Relaxed structures: Fe(110) on HfO2(210) (polar orthorhombic hafnia structure)

The metal film is strained to fit the substrate, and the learned potential PET-MAD placed it. DFT then relaxed the substrate's upper half and the film's two nearest planes, with the rest of the film rigid.

The substrate's slab alone (16 Hf and 32 O atoms), relaxed in r2SCAN+rVV10:
48
Lattice="0 5.0449 0 -11.3171 0 0 0 0 26.9413" pbc="T T F"
O -1.118 0.884 5.508
O -6.917 1.157 5.5
Hf -5.376 0.134 6.146
O -3.789 1.349 6.277
Hf -11.105 2.067 6.303
O -9.489 0.938 6.467
O -3.675 3.916 6.505
O -9.479 3.449 6.583
Hf -7.842 2.287 6.874
O -6.132 3.438 6.861
Hf -2.191 0.112 7.007
O -0.951 3.43 7.223
Hf -4.301 2.605 7.928
O -5.636 0.897 7.959
O -0.269 0.979 8.012
Hf -9.731 4.888 8.193
O -8.145 1.214 8.583
O -2.804 1.268 8.686
O -8.065 3.75 8.79
O -2.764 3.77 8.994
Hf -1.077 2.526 9.221
O -10.512 3.243 9.258
Hf -6.578 0.004 9.523
O -5.469 3.215 9.529
O -9.978 0.719 10.227
Hf -8.824 2.461 10.269
Hf -2.938 0.076 10.544
O -4.855 0.732 10.54
O -1.276 1.29 10.828
O -7.314 1.208 11.026
O -1.254 3.833 11.115
O -7.239 3.716 11.227
Hf -5.631 2.382 11.606
O -9.746 3.425 11.828
O -3.779 3.546 11.771
Hf -11.071 0.096 11.896
O -3.114 0.966 12.557
Hf -1.872 2.673 12.795
O -9.25 0.923 12.906
Hf -7.524 4.81 12.918
O -5.9 0.946 13.217
O -0.392 1.417 13.306
O -5.874 3.48 13.33
O -0.257 3.894 13.53
Hf -4.266 4.628 13.467
Hf -9.996 2.667 13.642
O -2.933 3.461 14.286
O -8.461 3.691 14.293

The strained film alone (40 Fe atoms), relaxed in r2SCAN+rVV10:
40
Lattice="0 5.0449 0 -11.3171 0 0 0 0 26.9413" pbc="T T F"
Fe -6.441 0.446 16.418
Fe -10.968 0.951 16.418
Fe -4.178 1.455 16.418
Fe -8.705 1.959 16.418
Fe -1.915 2.464 16.418
Fe -6.441 2.968 16.418
Fe -10.968 3.473 16.418
Fe -4.178 3.977 16.418
Fe -8.705 4.482 16.418
Fe -1.915 4.986 16.418
Fe -9.83 0.203 18.449
Fe -3.04 0.708 18.449
Fe -7.566 1.212 18.449
Fe -0.776 1.717 18.449
Fe -5.303 2.221 18.449
Fe -9.83 2.726 18.449
Fe -3.04 3.23 18.449
Fe -7.567 3.735 18.449
Fe -0.776 4.239 18.449
Fe -5.303 4.744 18.449
Fe -6.448 0.439 20.503
Fe -10.975 0.943 20.503
Fe -4.185 1.448 20.503
Fe -8.712 1.952 20.503
Fe -1.922 2.457 20.503
Fe -6.448 2.961 20.503
Fe -10.975 3.466 20.503
Fe -4.185 3.97 20.503
Fe -8.712 4.475 20.503
Fe -1.922 4.979 20.503
Fe -9.843 0.186 22.521
Fe -3.053 0.691 22.521
Fe -7.58 1.195 22.521
Fe -0.79 1.7 22.521
Fe -5.317 2.204 22.521
Fe -9.843 2.709 22.521
Fe -3.053 3.213 22.521
Fe -7.58 3.718 22.521
Fe -0.79 4.222 22.521
Fe -5.317 4.727 22.521
